Relaxed point defects in Mg2WO6 (C2/c)

Each is one defect in a periodic cell, named by the atoms that it adds and removes. Nearby atoms may have rearranged, and its site needn't be the most stable one. Unless it was free, the lattice is the bulk crystal's, which may come from another functional.

One O vacancy (Mg20O59W10), relaxed in r2SCAN+U:
89
Lattice="3.6517 2.8656 8.8305 -5.8999 8.5969 -4.3991 1.4034 -14.3282 13.2619" pbc="T T T"
O -5.129 7.824 -3.447
O -3.313 5.201 -1.179
O -4.424 6.296 0.971
O -4.823 3.435 1.181
O -1.955 5.016 1.205
O -1.89 2.26 1.455
Mg -3.749 4.819 2.239
O -0.427 -2.264 2.949
O -0.347 3.472 2.96
O -0.331 0.728 3.199
W -1.722 1.854 3.3
W -1.689 7.582 3.317
O -3.122 0.747 3.412
O -3.084 6.467 3.398
O -2.975 3.497 3.662
Mg 0.409 -0.921 4.332
Mg 0.381 4.806 4.352
O -1.542 -3.516 5.169
O -1.504 2.238 5.167
O -1.529 7.961 5.179
O -1.398 -0.753 5.428
O 1.482 3.378 5.356
O -1.371 4.99 5.444
W -2.809 -1.842 5.55
W -2.762 3.87 5.531
O -4.204 -0.722 5.641
O 1.053 0.512 5.652
Mg -0.741 -4.791 6.588
Mg -0.747 0.923 6.577
Mg -0.742 6.694 6.591
Mg 2.14 1.889 6.651
O -2.617 -2.243 7.404
O -2.597 3.494 7.384
O -2.546 -4.985 7.647
O 0.344 -3.414 7.614
O 0.324 2.309 7.645
O -2.522 0.747 7.67
W -3.937 -3.88 7.78
O -0.075 -0.581 7.831
O -0.068 5.185 7.816
O -0.058 -6.249 7.865
O 2.865 0.588 8.067
Mg -1.855 -0.968 8.836
Mg -1.874 4.797 8.799
Mg 1.003 -7.648 8.908
Mg -1.845 -6.612 8.896
Mg 1.005 -1.952 8.879
Mg 1.008 3.807 8.874
O -0.797 -8.058 9.875
W 3.032 0.983 9.923
O -0.8 3.435 9.876
O 1.728 -3.611 9.982
O -0.799 -2.363 9.952
O -1.181 0.557 10.038
O 1.64 2.111 10.01
O -1.312 -5.183 10.231
O 1.781 -6.334 10.304
O 1.727 -0.647 10.291
Mg -3.111 -4.937 10.942
Mg 0.01 -3.973 10.97
Mg -0.099 -9.529 11.122
Mg -0.119 1.928 11.112
O 3.329 -2.132 12.048
W 1.914 -1.04 12.147
O 0.565 -7.839 12.248
W 1.974 -6.74 12.163
O 0.491 -2.163 12.219
O -2.286 -6.048 12.337
O 0.662 -10.826 12.526
O 0.703 -5.094 12.517
O 0.618 0.604 12.524
Mg -1.263 -7.504 13.229
Mg -1.149 -1.815 13.397
O 2.135 -12.099 14.026
O 2.164 -6.337 14.018
O 2.257 -9.335 14.284
O 2.253 -3.596 14.291
W 0.834 -10.422 14.373
W 0.844 -4.7 14.385
O -0.579 -3.591 14.386
O -0.439 -6.339 14.73
O -0.488 -0.576 14.758
Mg 2.91 -7.649 15.415
O 1.008 -5.065 16.239
O 1.138 -7.841 16.499
O 3.979 -6.287 16.495
O 3.608 -9.185 16.634
O 2.493 -8.048 18.869
O 4.199 -10.717 21.043
